Relaxed structures from a DFT study of the L12 Al3Sc(111) / 8.1 Si atoms per nm² / L12 Al3Sc(111) junction

They can include metastable forms and reference structures, such as a clean host or a free molecule. Learned potentials proposed many of the starting structures, and made any amorphous part.

The stack (Al93Sc31Si7), relaxed in r2SCAN under constraints:
131
Lattice="10.0101 0 0 -5.005 8.669 0 0 0 37" pbc="T T F"
Al 1.668 0 6.5
Sc 6.673 0 6.5
Al -0.834 1.445 6.5
Al 4.171 1.445 6.5
Sc 1.668 2.89 6.5
Al 6.673 2.89 6.5
Al -0.834 4.335 6.5
Al 4.171 4.335 6.5
Sc -3.337 5.779 6.5
Al 1.668 5.779 6.5
Al -0.834 7.224 6.5
Al 4.171 7.224 6.5
Sc 3.337 0 8.859
Al 8.342 0 8.859
Al 0.834 1.445 8.859
Al 5.839 1.445 8.859
Sc -1.668 2.89 8.859
Al 3.337 2.89 8.859
Al 0.834 4.335 8.859
Al 5.839 4.335 8.859
Al -1.668 5.779 8.859
Sc 3.337 5.779 8.859
Al -4.171 7.224 8.859
Al 0.834 7.224 8.859
Al 2.507 1.434 11.227
Al 7.511 1.447 11.219
Al -0.004 2.89 11.221
Sc 5.001 2.891 11.236
Al -2.502 4.335 11.22
Al 2.505 4.343 11.228
Al 4.994 5.783 11.227
Al -2.498 7.233 11.232
Al 2.508 7.216 11.235
Al -0.004 8.668 11.229
Sc 0 5.782 11.261
Sc -5.004 8.667 11.26
Sc 6.68 0.005 13.603
Al 4.156 1.423 13.586
Al -0.835 1.451 13.591
Sc 1.665 2.887 13.588
Al 6.673 2.894 13.56
Al -0.835 4.335 13.589
Al 4.154 4.357 13.592
Al 1.682 5.783 13.624
Sc 6.669 5.783 13.592
Al -0.842 7.24 13.621
Al 4.159 7.203 13.629
Al -3.318 8.666 13.633
Al 5.83 1.453 15.861
Al 3.33 2.895 15.86
Al 0.803 4.337 15.937
Al 5.843 4.335 15.877
Al -1.643 5.783 15.927
Al 0.828 7.195 15.943
Al 8.41 0.001 15.973
Al 0.797 1.406 15.965
Sc 8.293 2.858 15.952
Al -4.19 7.281 15.983
Sc 3.354 0.036 16.153
Sc 3.355 5.766 16.157
Si 5.306 0.006 18.153
Si 7.484 1.302 18.153
Si 2.3 1.663 18.153
Al 0.041 2.845 18.153
Sc 4.97 2.876 18.153
Si 2.326 4.102 18.153
Al -2.52 4.447 18.153
Al 0.016 5.794 18.153
Si 5.282 5.804 18.153
Si -2.634 7.021 18.153
Si 2.449 7.502 18.153
Sc 3.355 5.767 20.15
Sc 3.354 0.037 20.154
Al 8.41 0.001 20.334
Al 0.797 1.406 20.342
Al -4.19 7.281 20.323
Al 5.83 1.453 20.446
Al 3.33 2.895 20.447
Sc 8.293 2.858 20.355
Al 0.803 4.337 20.37
Al 5.843 4.335 20.43
Al -1.643 5.783 20.38
Al 0.828 7.196 20.364
Sc 6.68 0.005 22.704
Al 4.156 1.423 22.721
Al -0.835 1.451 22.716
Sc 1.665 2.887 22.719
Al 6.673 2.894 22.747
Al -0.835 4.335 22.718
Al 4.154 4.357 22.715
Al 1.682 5.783 22.683
Sc 6.669 5.783 22.715
Al -0.842 7.24 22.686
Al 4.159 7.203 22.678
Al -3.318 8.666 22.674
Sc 0 5.782 25.047
Sc -5.004 8.667 25.047
Al 2.507 1.434 25.08
Al 7.51 1.447 25.088
Al -0.004 2.89 25.086
Sc 5.001 2.891 25.071
Al -2.502 4.335 25.088
Al 2.505 4.343 25.079
Al 4.994 5.783 25.08
Al -2.498 7.233 25.075
Al 2.508 7.216 25.073
Al -0.004 8.668 25.078
Sc 3.337 0 27.448
Al 8.342 0 27.448
Al 0.834 1.445 27.448
Al 5.839 1.445 27.448
Sc -1.669 2.89 27.448
Al 3.337 2.89 27.448
Al 0.834 4.335 27.448
Al 5.839 4.335 27.448
Al -1.669 5.78 27.448
Sc 3.337 5.78 27.448
Al -4.171 7.224 27.448
Al 0.834 7.224 27.448
Al 1.668 0 29.808
Sc 6.673 0 29.808
Al -0.834 1.445 29.808
Al 4.171 1.445 29.808
Sc 1.668 2.89 29.808
Al 6.673 2.89 29.808
Al -0.834 4.335 29.808
Al 4.171 4.335 29.808
Sc -3.337 5.78 29.808
Al 1.668 5.78 29.808
Al -0.834 7.224 29.808
Al 4.171 7.224 29.808

The stack (Al93Sc31Si7), relaxed in r2SCAN under constraints:
131
Lattice="10.0101 0 0 -5.005 8.669 0 0 0 37" pbc="T T F"
Al 1.668 0 6.5
Sc 6.673 0 6.5
Al -0.834 1.445 6.5
Al 4.171 1.445 6.5
Sc 1.668 2.89 6.5
Al 6.673 2.89 6.5
Al -0.834 4.335 6.5
Al 4.171 4.335 6.5
Sc -3.337 5.779 6.5
Al 1.668 5.779 6.5
Al -0.834 7.224 6.5
Al 4.171 7.224 6.5
Sc 3.337 0 8.859
Al 8.342 0 8.859
Al 0.834 1.445 8.859
Al 5.839 1.445 8.859
Sc -1.668 2.89 8.859
Al 3.337 2.89 8.859
Al 0.834 4.335 8.859
Al 5.839 4.335 8.859
Al -1.668 5.779 8.859
Sc 3.337 5.779 8.859
Al -4.171 7.224 8.859
Al 0.834 7.224 8.859
Al 5.001 0.001 11.23
Al 2.508 1.436 11.232
Al 7.509 1.447 11.223
Al -0.004 2.887 11.217
Al 2.506 4.34 11.228
Al 7.506 4.332 11.219
Sc -0.001 5.782 11.238
Al 4.995 5.78 11.231
Al -2.498 7.235 11.225
Al 2.508 7.216 11.232
Sc 5.001 2.889 11.26
Sc -5.004 8.666 11.26
Al 1.69 0.002 13.628
Sc 6.678 0.012 13.606
Al 4.161 1.435 13.623
Al 9.17 1.446 13.59
Sc 1.66 2.887 13.591
Al 6.663 2.891 13.589
Al -0.842 4.33 13.561
Al 4.158 4.351 13.617
Sc -3.335 5.787 13.589
Al 1.692 5.781 13.595
Al -0.842 7.249 13.591
Al 4.161 7.2 13.629
Al 3.336 2.873 15.925
Sc 8.331 2.874 15.945
Al 0.81 4.321 15.875
Al 5.833 4.322 15.912
Al -1.665 5.767 15.873
Al 0.842 7.228 15.856
Al 8.401 0.005 15.974
Al 0.801 1.384 15.961
Al 5.814 1.504 15.986
Al -4.2 7.275 15.973
Sc -1.65 8.644 16.145
Sc 3.312 5.777 16.169
Si 5.292 0.062 18.154
Si 7.458 1.318 18.153
Si 2.306 1.616 18.153
Al 0.054 2.79 18.153
Al 4.834 3.154 18.153
Si 2.293 4.075 18.153
Al 7.423 4.405 18.153
Sc 0.036 5.837 18.153
Si 5.26 5.855 18.154
Si -2.635 6.993 18.153
Si 2.433 7.512 18.153
Sc 3.312 5.777 20.138
Sc -1.65 8.644 20.161
Al 8.401 0.005 20.333
Al 0.801 1.384 20.346
Al 5.815 1.504 20.321
Al -4.2 7.275 20.334
Al 3.336 2.873 20.382
Sc 8.331 2.874 20.362
Al 0.81 4.321 20.432
Al 5.833 4.322 20.395
Al -1.665 5.767 20.434
Al 0.842 7.228 20.451
Al 1.69 0.002 22.679
Sc 6.678 0.012 22.701
Al 4.161 1.436 22.685
Al 9.17 1.446 22.717
Sc 1.66 2.887 22.716
Al 6.663 2.891 22.718
Al -0.843 4.33 22.746
Al 4.158 4.351 22.69
Sc -3.335 5.787 22.718
Al 1.691 5.781 22.712
Al -0.843 7.249 22.716
Al 4.16 7.2 22.678
Sc 5 2.89 25.047
Sc -5.004 8.666 25.047
Al 5.001 0.001 25.078
Al 2.508 1.436 25.075
Al 7.509 1.447 25.085
Al -0.004 2.888 25.091
Al 2.505 4.34 25.08
Al 7.505 4.332 25.088
Sc -0.001 5.782 25.07
Al 4.994 5.78 25.076
Al -2.499 7.235 25.082
Al 2.508 7.216 25.075
Sc 3.336 0 27.449
Al 8.341 0 27.449
Al 0.834 1.445 27.449
Al 5.839 1.445 27.449
Sc -1.669 2.89 27.449
Al 3.336 2.89 27.449
Al 0.834 4.335 27.449
Al 5.839 4.335 27.449
Al -1.669 5.779 27.449
Sc 3.336 5.779 27.449
Al -4.171 7.224 27.449
Al 0.834 7.224 27.449
Al 1.668 0 29.808
Sc 6.673 0 29.808
Al -0.835 1.445 29.808
Al 4.17 1.445 29.808
Sc 1.668 2.89 29.808
Al 6.673 2.89 29.808
Al -0.835 4.335 29.808
Al 4.17 4.335 29.808
Sc -3.337 5.779 29.808
Al 1.668 5.779 29.808
Al -0.835 7.224 29.808
Al 4.17 7.224 29.808

The stack (Al93Sc31Si7), relaxed in r2SCAN under constraints:
131
Lattice="10.0101 0 0 -5.005 8.669 0 0 0 37" pbc="T T F"
Al 1.668 0 6.5
Sc 6.673 0 6.5
Al -0.834 1.445 6.5
Al 4.171 1.445 6.5
Sc 1.668 2.89 6.5
Al 6.673 2.89 6.5
Al -0.834 4.335 6.5
Al 4.171 4.335 6.5
Sc -3.337 5.779 6.5
Al 1.668 5.779 6.5
Al -0.834 7.224 6.5
Al 4.171 7.224 6.5
Sc 3.337 0 8.859
Al 8.342 0 8.859
Al 0.834 1.445 8.859
Al 5.839 1.445 8.859
Sc -1.668 2.89 8.859
Al 3.337 2.89 8.859
Al 0.834 4.335 8.859
Al 5.839 4.335 8.859
Al -1.668 5.779 8.859
Sc 3.337 5.779 8.859
Al -4.171 7.224 8.859
Al 0.834 7.224 8.859
Sc 0.001 -0.001 11.235
Al 4.997 0 11.234
Al 2.508 1.439 11.228
Al 7.507 1.449 11.227
Al -0.007 2.891 11.22
Al -2.499 4.327 11.226
Al 2.506 4.342 11.228
Al 5.002 5.778 11.221
Al -2.494 7.234 11.226
Al 2.504 7.216 11.226
Sc 5.003 2.888 11.263
Sc -0.002 5.781 11.261
Al 1.697 0.003 13.588
Al 4.162 1.432 13.627
Al 9.167 1.454 13.57
Sc 1.662 2.891 13.589
Al 6.679 2.887 13.608
Al -0.846 4.323 13.61
Al 4.166 4.341 13.607
Sc -3.334 5.783 13.585
Al 1.684 5.779 13.612
Al -0.846 7.244 13.632
Al 4.167 7.21 13.573
Sc 1.668 8.666 13.606
Al 0.839 1.44 15.867
Al 3.343 2.918 15.936
Al 5.864 4.311 15.924
Al 0.809 4.388 15.949
Al -4.155 7.228 15.865
Al 3.341 8.662 15.863
Al 5.808 1.48 15.965
Sc 8.377 2.814 16.043
Al -1.613 5.758 15.964
Al 0.799 7.167 15.972
Sc 3.376 5.84 16.055
Sc -1.699 8.668 16.159
Si 7.368 1.252 18.153
Si 2.347 1.706 18.153
Si 0.208 2.956 18.153
Al 4.906 3.012 18.153
Al 2.344 4.297 18.153
Al -2.528 4.423 18.153
Si 5.256 5.772 18.153
Si -2.597 6.949 18.153
Si 2.353 7.373 18.153
Si 0.262 8.625 18.153
Sc 4.999 8.666 18.153
Sc -1.699 8.668 20.146
Al 5.807 1.479 20.341
Sc 8.377 2.814 20.263
Al -1.613 5.758 20.342
Sc 3.376 5.84 20.251
Al 0.798 7.167 20.333
Al 0.839 1.44 20.438
Al 3.343 2.918 20.369
Al 5.864 4.31 20.381
Al 0.808 4.388 20.356
Al -4.156 7.228 20.441
Al 3.341 8.661 20.442
Al 1.696 0.003 22.717
Al 4.162 1.432 22.679
Al 9.166 1.454 22.736
Sc 1.661 2.891 22.717
Al 6.679 2.887 22.698
Al -0.846 4.323 22.696
Al 4.166 4.341 22.699
Sc -3.334 5.783 22.721
Al 1.683 5.779 22.694
Al -0.846 7.244 22.674
Al 4.166 7.21 22.733
Sc 1.667 8.666 22.7
Sc 5.003 2.888 25.043
Sc -0.003 5.781 25.045
Sc 0.001 -0.001 25.071
Al 4.997 0 25.072
Al 2.507 1.439 25.078
Al 7.507 1.449 25.08
Al -0.007 2.891 25.086
Al 2.505 4.342 25.078
Al 7.51 4.327 25.08
Al 5.002 5.778 25.085
Al -2.495 7.234 25.08
Al 2.504 7.216 25.08
Sc 3.336 0 27.447
Al 8.341 0 27.447
Al 0.833 1.445 27.447
Al 5.838 1.445 27.447
Sc -1.669 2.889 27.447
Al 3.336 2.889 27.447
Al 0.833 4.334 27.447
Al 5.839 4.334 27.447
Al -1.669 5.779 27.447
Sc 3.336 5.779 27.447
Al -4.172 7.224 27.447
Al 0.833 7.224 27.447
Al 1.668 0 29.807
Sc 6.673 0 29.807
Al -0.835 1.445 29.807
Al 4.17 1.445 29.807
Sc 1.668 2.889 29.807
Al 6.673 2.889 29.807
Al -0.835 4.334 29.807
Al 4.17 4.334 29.807
Sc -3.337 5.779 29.807
Al 1.668 5.779 29.807
Al -0.835 7.224 29.807
Al 4.17 7.224 29.807

The stack (Al93Sc31Si7), relaxed in r2SCAN under constraints:
131
Lattice="10.0101 0 0 -5.005 8.669 0 0 0 37" pbc="T T F"
Al 1.668 0 6.5
Sc 6.673 0 6.5
Al -0.834 1.445 6.5
Al 4.171 1.445 6.5
Sc 1.668 2.89 6.5
Al 6.673 2.89 6.5
Al -0.834 4.335 6.5
Al 4.171 4.335 6.5
Sc -3.337 5.779 6.5
Al 1.668 5.779 6.5
Al -0.834 7.224 6.5
Al 4.171 7.224 6.5
Sc 3.337 0 8.859
Al 8.342 0 8.859
Al 0.834 1.445 8.859
Al 5.839 1.445 8.859
Sc -1.668 2.89 8.859
Al 3.337 2.89 8.859
Al 0.834 4.335 8.859
Al 5.839 4.335 8.859
Al -1.668 5.779 8.859
Sc 3.337 5.779 8.859
Al -4.171 7.224 8.859
Al 0.834 7.224 8.859
Al 5.002 0 11.231
Sc 10.005 0 11.238
Al 2.504 1.445 11.229
Al 7.509 1.449 11.222
Al -0.006 2.888 11.223
Sc 5.008 2.896 11.239
Al -2.496 4.329 11.225
Al 2.509 4.341 11.226
Al 5.003 5.781 11.22
Al -2.498 7.227 11.231
Al 2.506 7.215 11.225
Sc 0.004 5.775 11.265
Al 4.139 1.396 13.616
Al -0.827 1.458 13.587
Sc 1.649 2.924 13.586
Al 6.683 2.878 13.597
Al -0.854 4.323 13.62
Al 4.158 4.337 13.601
Al 1.683 5.791 13.626
Sc 6.664 5.758 13.577
Al 4.177 7.203 13.592
Al -3.285 8.667 13.626
Sc 1.694 8.663 13.583
Al -0.856 7.258 13.66
Al 0.916 1.41 15.868
Al 5.784 1.4 15.868
Al 3.33 2.809 15.866
Al 5.853 4.316 15.906
Al -4.128 7.242 15.892
Al 3.348 8.649 15.876
Al 0.789 4.399 15.998
Al -1.636 5.801 15.955
Al 0.786 7.207 15.977
Sc 8.364 2.819 16.079
Sc 3.317 5.778 16.09
Al -1.653 8.608 16.159
Si 2.371 1.682 18.139
Sc -0.02 0.067 18.188
Si 7.376 1.228 18.18
Sc 4.987 2.854 18.186
Si 0.199 2.975 18.179
Si 2.335 4.174 18.174
Al -2.471 4.511 18.169
Al 5.223 5.795 18.171
Si -2.572 7.051 18.16
Si 2.358 7.403 18.175
Si 0.235 8.638 18.163
Sc 3.33 0.058 20.198
Sc 8.36 2.844 20.277
Sc 3.315 5.794 20.261
Al 5.864 4.347 20.444
Al 0.792 4.407 20.359
Al -1.625 5.804 20.381
Al 0.797 7.196 20.365
Al 0.835 1.463 20.485
Al 5.836 1.458 20.492
Al 3.332 2.92 20.483
Al -4.17 7.24 20.463
Al 3.335 8.665 20.479
Al -0.847 4.345 22.733
Al 1.676 5.801 22.729
Al -0.85 7.261 22.725
Al 1.686 0.015 22.761
Sc 6.672 0.012 22.762
Al 4.155 1.441 22.77
Al -0.84 1.472 22.773
Sc 1.661 2.916 22.757
Al 6.683 2.91 22.762
Al 4.164 4.362 22.759
Sc -3.337 5.798 22.77
Al 4.164 7.227 22.765
Sc -0.003 0.018 25.118
Al 4.995 0.018 25.127
Al 2.504 1.459 25.129
Al 7.507 1.466 25.132
Al -0.007 2.91 25.129
Sc 5.003 2.909 25.116
Al -2.499 4.349 25.129
Al 2.504 4.36 25.126
Sc -0.001 5.799 25.093
Al 5.002 5.798 25.135
Al 2.503 7.233 25.127
Al -2.498 7.25 25.127
Sc 3.335 0.018 27.497
Al 8.34 0.018 27.497
Al 0.832 1.463 27.497
Al 5.837 1.463 27.497
Sc -1.67 2.908 27.497
Al 3.335 2.908 27.497
Al 0.832 4.353 27.497
Al 5.837 4.353 27.497
Al -1.67 5.798 27.497
Sc 3.335 5.798 27.497
Al -4.173 7.243 27.497
Al 0.832 7.243 27.497
Al 1.666 0.018 29.857
Sc 6.671 0.018 29.857
Al -0.836 1.463 29.857
Al 4.169 1.463 29.857
Sc 1.666 2.908 29.857
Al 6.671 2.908 29.857
Al -0.836 4.353 29.857
Al 4.169 4.353 29.857
Sc -3.339 5.798 29.857
Al 1.666 5.798 29.857
Al -0.836 7.243 29.857
Al 4.169 7.243 29.857

The stack (Al93Sc31Si7), relaxed in r2SCAN under constraints:
131
Lattice="10.0101 0 0 -5.005 8.669 0 0 0 37" pbc="T T F"
Al 1.668 0 6.5
Sc 6.673 0 6.5
Al -0.834 1.445 6.5
Al 4.171 1.445 6.5
Sc 1.668 2.89 6.5
Al 6.673 2.89 6.5
Al -0.834 4.335 6.5
Al 4.171 4.335 6.5
Sc -3.337 5.779 6.5
Al 1.668 5.779 6.5
Al -0.834 7.224 6.5
Al 4.171 7.224 6.5
Sc 3.337 0 8.859
Al 8.342 0 8.859
Al 0.834 1.445 8.859
Al 5.839 1.445 8.859
Sc -1.668 2.89 8.859
Al 3.337 2.89 8.859
Al 0.834 4.335 8.859
Al 5.839 4.335 8.859
Al -1.668 5.779 8.859
Sc 3.337 5.779 8.859
Al -4.171 7.224 8.859
Al 0.834 7.224 8.859
Al 2.505 1.439 11.223
Al 7.509 1.444 11.224
Al -0.007 2.888 11.224
Sc 5.003 2.892 11.235
Al -2.499 4.329 11.216
Al 2.506 4.346 11.234
Al 4.995 5.781 11.229
Al -2.498 7.232 11.226
Al 2.507 7.213 11.241
Al -0.004 8.667 11.224
Sc 0.001 5.779 11.262
Sc 5.004 8.666 11.261
Al 1.677 0.003 13.606
Al -0.834 1.443 13.595
Al 4.156 1.44 13.572
Sc 1.662 2.886 13.587
Al 6.678 2.885 13.561
Al -0.835 4.325 13.605
Al 4.154 4.361 13.606
Al 1.692 5.777 13.644
Sc 6.678 5.769 13.578
Al -0.849 7.238 13.607
Al 4.16 7.202 13.638
Sc 1.664 8.668 13.61
Al 5.82 1.452 15.87
Al 3.313 2.913 15.866
Al 5.859 4.324 15.885
Al -1.616 5.785 15.946
Al -4.115 7.254 15.922
Al 8.377 0.01 15.979
Sc 3.364 0.074 16.039
Al 0.801 1.414 15.979
Sc 8.289 2.838 15.968
Al 0.787 4.356 15.985
Al 0.791 7.164 15.964
Sc 3.358 5.778 16.225
Si 7.381 1.28 18.171
Si 2.319 1.608 18.171
Al 0.061 2.833 18.171
Sc 4.946 2.851 18.171
Si 2.288 4.096 18.171
Al -2.357 4.461 18.171
Si 5.387 5.587 18.171
Al -2.521 7.114 18.171
Si 2.176 7.406 18.171
Si 4.658 7.851 18.171
Si 0.135 8.652 18.171
Sc 3.358 5.778 20.118
Sc 3.364 0.074 20.303
Al 8.378 0.01 20.363
Al 0.801 1.415 20.364
Sc 8.289 2.838 20.374
Al 0.786 4.355 20.357
Al -1.616 5.785 20.397
Al 0.791 7.164 20.378
Al -4.115 7.254 20.421
Al 5.82 1.452 20.472
Al 3.313 2.913 20.476
Al 5.859 4.325 20.458
Al 1.676 0.003 22.736
Al -0.834 1.443 22.748
Al -0.835 4.325 22.738
Al 4.154 4.361 22.737
Al 1.691 5.777 22.698
Al -0.849 7.238 22.736
Al 4.16 7.202 22.705
Sc 1.664 8.668 22.733
Al 4.156 1.44 22.771
Sc 1.661 2.886 22.756
Al 6.678 2.885 22.782
Sc 6.677 5.769 22.765
Al 2.505 1.439 25.12
Al 7.509 1.443 25.119
Al -0.008 2.888 25.119
Sc 5.002 2.892 25.108
Al -2.5 4.329 25.127
Al 2.505 4.346 25.109
Sc 0 5.779 25.081
Al 4.994 5.781 25.114
Al -2.499 7.232 25.117
Al 2.506 7.213 25.102
Al -0.004 8.667 25.119
Sc 5.004 8.665 25.082
Sc 3.336 0 27.484
Al 8.341 0 27.484
Al 0.834 1.445 27.484
Al 5.839 1.445 27.484
Sc -1.669 2.889 27.484
Al 3.336 2.889 27.484
Al 0.834 4.334 27.484
Al 5.839 4.334 27.484
Al -1.669 5.779 27.484
Sc 3.336 5.779 27.484
Al -4.171 7.224 27.484
Al 0.834 7.224 27.484
Al 1.668 0 29.844
Sc 6.673 0 29.844
Al -0.835 1.445 29.844
Al 4.17 1.445 29.844
Sc 1.668 2.889 29.844
Al 6.673 2.889 29.844
Al -0.835 4.334 29.844
Al 4.17 4.334 29.844
Sc -3.337 5.779 29.844
Al 1.668 5.779 29.844
Al -0.835 7.224 29.844
Al 4.17 7.224 29.844

The stack (Al93Sc31Si7), relaxed in r2SCAN under constraints:
131
Lattice="10.0101 0 0 -5.005 8.669 0 0 0 37" pbc="T T F"
Al 1.668 0 6.5
Sc 6.673 0 6.5
Al -0.834 1.445 6.5
Al 4.171 1.445 6.5
Sc 1.668 2.89 6.5
Al 6.673 2.89 6.5
Al -0.834 4.335 6.5
Al 4.171 4.335 6.5
Sc -3.337 5.779 6.5
Al 1.668 5.779 6.5
Al -0.834 7.224 6.5
Al 4.171 7.224 6.5
Sc 3.337 0 8.859
Al 8.342 0 8.859
Al 0.834 1.445 8.859
Al 5.839 1.445 8.859
Sc -1.668 2.89 8.859
Al 3.337 2.89 8.859
Al 0.834 4.335 8.859
Al 5.839 4.335 8.859
Al -1.668 5.779 8.859
Sc 3.337 5.779 8.859
Al -4.171 7.224 8.859
Al 0.834 7.224 8.859
Sc 0.005 0.006 11.237
Al 2.508 1.441 11.224
Al 7.513 1.449 11.224
Al -0.007 2.892 11.227
Sc 5.01 2.884 11.237
Al -2.498 4.326 11.223
Al 2.504 4.337 11.224
Al 5.007 5.78 11.222
Al -2.498 7.234 11.223
Al 2.504 7.222 11.224
Al -0.007 8.668 11.227
Sc -0.01 5.78 11.26
Sc 6.667 0.015 13.577
Al 4.157 1.435 13.6
Al 9.162 1.456 13.6
Sc 1.662 2.876 13.577
Al 6.696 2.898 13.605
Al -0.843 4.31 13.632
Al 4.169 4.354 13.591
Sc -3.305 5.78 13.575
Al 1.672 5.78 13.593
Al 4.169 7.206 13.591
Al -0.843 7.25 13.632
Al -3.314 8.662 13.605
Al 3.243 5.78 15.827
Al 0.83 1.44 15.866
Al 5.835 1.451 15.866
Al 3.365 2.959 15.883
Al 0.816 4.388 15.938
Al 5.77 4.373 15.879
Al 0.816 7.172 15.938
Al 5.77 7.188 15.879
Al 3.365 8.601 15.883
Al -1.601 5.78 15.968
Sc 3.325 0.027 16.175
Sc 8.33 2.865 16.175
Si 0.317 3.022 18.146
Al 2.513 4.379 18.1
Si 5.148 5.781 18.108
Al 2.513 7.183 18.1
Si 0.317 8.54 18.146
Sc 0.094 0.059 18.207
Si 7.411 1.131 18.152
Si 2.406 1.762 18.152
Sc 5.099 2.833 18.207
Si -2.592 4.58 18.154
Si -2.592 6.981 18.154
Sc 3.369 0.036 20.124
Sc -1.636 2.857 20.124
Al 0.912 4.352 20.337
Al -1.596 5.781 20.318
Sc 3.476 5.781 20.338
Al 0.912 7.21 20.337
Al 5.935 1.326 20.429
Al 0.93 1.567 20.429
Al 3.289 2.934 20.414
Al 5.977 4.425 20.434
Al -4.034 7.137 20.434
Al 3.289 8.628 20.414
Al 2.577 1.428 22.672
Al 7.582 1.466 22.672
Al 0.045 2.901 22.662
Sc 5.065 2.903 22.693
Al -2.412 4.323 22.664
Al 2.564 4.346 22.708
Sc 0.074 5.781 22.683
Al 5.068 5.781 22.728
Al -2.412 7.239 22.664
Al 2.564 7.217 22.708
Sc -4.945 8.66 22.693
Al 0.045 8.662 22.662
Al 1.742 0.002 25.049
Sc 6.738 0.005 25.019
Al 4.235 1.441 25.047
Al -0.77 1.453 25.047
Sc 1.733 2.889 25.019
Al 6.747 2.892 25.049
Al -0.768 4.331 25.05
Sc -3.261 5.782 25.02
Al -0.768 7.232 25.05
Al 4.235 4.34 25.06
Al 1.74 5.782 25.061
Al 4.235 7.223 25.06
Sc 3.407 0.002 27.417
Al 8.412 0.002 27.417
Al 0.904 1.447 27.417
Al 5.909 1.447 27.417
Sc -1.599 2.892 27.417
Al 3.407 2.892 27.417
Al 0.904 4.337 27.417
Al 5.909 4.337 27.417
Al -1.599 5.782 27.417
Sc 3.407 5.782 27.417
Al -4.101 7.227 27.417
Al 0.904 7.227 27.417
Sc 0.07 0.002 29.776
Al 5.075 0.002 29.776
Al 2.572 1.447 29.776
Al 7.577 1.447 29.776
Al 0.07 2.892 29.776
Sc 5.075 2.892 29.776
Al -2.433 4.337 29.776
Al 2.572 4.337 29.776
Sc 0.07 5.782 29.776
Al 5.075 5.782 29.776
Al -2.433 7.227 29.776
Al 2.572 7.227 29.776

The stack (Al93Sc31Si7), relaxed in r2SCAN under constraints:
131
Lattice="10.0101 0 0 -5.005 8.669 0 0 0 37" pbc="T T F"
Al 1.668 0 6.5
Sc 6.673 0 6.5
Al -0.834 1.445 6.5
Al 4.171 1.445 6.5
Sc 1.668 2.89 6.5
Al 6.673 2.89 6.5
Al -0.834 4.335 6.5
Al 4.171 4.335 6.5
Sc -3.337 5.779 6.5
Al 1.668 5.779 6.5
Al -0.834 7.224 6.5
Al 4.171 7.224 6.5
Sc 3.337 0 8.859
Al 8.342 0 8.859
Al 0.834 1.445 8.859
Al 5.839 1.445 8.859
Sc -1.668 2.89 8.859
Al 3.337 2.89 8.859
Al 0.834 4.335 8.859
Al 5.839 4.335 8.859
Al -1.668 5.779 8.859
Sc 3.337 5.779 8.859
Al -4.171 7.224 8.859
Al 0.834 7.224 8.859
Sc 0.001 0.003 11.234
Al 4.999 0 11.231
Al 2.508 1.44 11.225
Al 7.51 1.452 11.227
Al -0.009 2.892 11.224
Al -2.497 4.328 11.232
Al 2.507 4.337 11.219
Al 5.01 5.778 11.217
Al -2.494 7.231 11.23
Al 2.505 7.22 11.216
Sc 5.008 2.888 11.255
Sc -0.003 5.779 11.258
Al 1.699 0.005 13.587
Al 4.169 1.43 13.61
Al -0.846 1.464 13.587
Sc 1.665 2.897 13.583
Al 6.687 2.889 13.621
Al -0.849 4.323 13.627
Al 4.181 4.329 13.58
Al 1.679 5.776 13.583
Sc 6.673 5.775 13.598
Al -0.845 7.243 13.627
Al 4.181 7.223 13.556
Sc 1.679 8.659 13.591
Al 0.823 1.436 15.856
Al 5.846 1.45 15.902
Al 3.345 2.928 15.891
Sc 3.405 5.802 15.929
Al -4.157 7.249 15.861
Al 0.812 7.158 15.942
Al 3.368 8.652 15.88
Al 5.818 4.269 15.976
Al 0.822 4.405 15.95
Al -1.602 5.781 15.959
Sc -1.655 2.865 16.141
Sc 3.322 0.027 16.163
Si 7.373 1.177 18.139
Si 2.297 1.703 18.137
Al 4.812 2.53 18.119
Si 0.269 3.023 18.137
Al 2.485 4.319 18.14
Si 7.377 4.546 18.136
Si 5.184 5.76 18.137
Si -2.603 6.976 18.136
Al 2.428 7.234 18.139
Si 0.271 8.522 18.134
Sc 0.041 0.023 18.185
Sc 3.313 0.022 20.119
Sc -1.641 2.863 20.14
Al 5.829 4.276 20.272
Al 0.877 4.366 20.325
Al -1.654 5.768 20.308
Sc 3.41 5.817 20.349
Al 0.843 7.227 20.338
Al 5.85 1.433 20.359
Al 0.901 1.563 20.426
Al 3.331 2.936 20.373
Al -4.087 7.115 20.423
Al 3.238 8.661 20.407
Al 5.005 0.015 22.646
Al -2.477 4.341 22.633
Sc 0.012 0.002 22.676
Al 2.536 1.438 22.667
Al 7.534 1.485 22.665
Al 0.004 2.911 22.658
Sc 5.02 2.918 22.692
Al 2.52 4.36 22.702
Sc 0.017 5.792 22.664
Al 5.027 5.786 22.703
Al 2.513 7.233 22.702
Al -2.459 7.255 22.66
Al 1.695 0.013 25.036
Sc 6.689 0.022 25.007
Al -0.819 1.466 25.034
Al 4.186 1.452 25.043
Sc 1.687 2.902 25.009
Al 6.7 2.906 25.043
Al -0.822 4.341 25.032
Sc -3.311 5.79 25.004
Al 1.689 5.795 25.048
Al -0.818 7.247 25.034
Al 4.187 7.233 25.045
Al 4.187 4.353 25.056
Sc 3.358 0.016 27.406
Al 8.363 0.016 27.406
Al 0.855 1.46 27.406
Al 5.86 1.46 27.406
Sc -1.647 2.905 27.406
Al 3.358 2.905 27.406
Al 0.855 4.35 27.406
Al 5.86 4.35 27.406
Al -1.647 5.795 27.406
Sc 3.358 5.795 27.406
Al -4.15 7.24 27.406
Al 0.855 7.24 27.406
Sc 0.021 0.016 29.765
Al 5.026 0.016 29.765
Al 2.524 1.46 29.765
Al 7.529 1.46 29.765
Al 0.021 2.905 29.765
Sc 5.026 2.905 29.765
Al -2.481 4.35 29.765
Al 2.524 4.35 29.765
Sc 0.021 5.795 29.765
Al 5.026 5.795 29.765
Al -2.482 7.24 29.765
Al 2.524 7.24 29.765
